Relaxed crystal structures

Cu2MnIn (Fm-3m), relaxed in PBE:
{"group": "Fm-3m", "cell": {"a": 6.204}, "sites": [["Cu", "8c", 0.25, 0.25, 0.25], ["Mn", "4a", 0, 0, 0], ["In", "4b", 0.5, 0.5, 0.5]]}

Gd2CuAl (Fm-3m), relaxed in PBE:
{"group": "Fm-3m", "cell": {"a": 7.2}, "sites": [["Gd", "8c", 0.25, 0.25, 0.25], ["Cu", "4a", 0, 0, 0], ["Al", "4b", 0.5, 0.5, 0.5]]}

Fe2CuAl (I4/mmm), relaxed in PBE:
{"group": "I4/mmm", "cell": {"a": 3.569, "c": 7.681}, "sites": [["Fe", "4d", 0, 0.5, 0.25], ["Cu", "2a", 0, 0, 0], ["Al", "2b", 0, 0, 0.5]]}

Gd2MgCu (Fm-3m), relaxed in PBE:
{"group": "Fm-3m", "cell": {"a": 7.345}, "sites": [["Gd", "8c", 0.25, 0.25, 0.25], ["Cu", "4a", 0, 0, 0], ["Mg", "4b", 0.5, 0.5, 0.5]]}

LiGd2Cu (Fm-3m), relaxed in PBE:
{"group": "Fm-3m", "cell": {"a": 7.181}, "sites": [["Gd", "8c", 0.25, 0.25, 0.25], ["Cu", "4a", 0, 0, 0], ["Li", "4b", 0.5, 0.5, 0.5]]}

Gd2ScCu (I4/mmm), relaxed in PBE:
{"group": "I4/mmm", "cell": {"a": 4.77, "c": 8.668}, "sites": [["Gd", "4d", 0, 0.5, 0.25], ["Sc", "2a", 0, 0, 0], ["Cu", "2b", 0, 0, 0.5]]}

Gd2CuSi (Fm-3m), relaxed in PBE:
{"group": "Fm-3m", "cell": {"a": 7.049}, "sites": [["Gd", "8c", 0.25, 0.25, 0.25], ["Cu", "4a", 0, 0, 0], ["Si", "4b", 0.5, 0.5, 0.5]]}
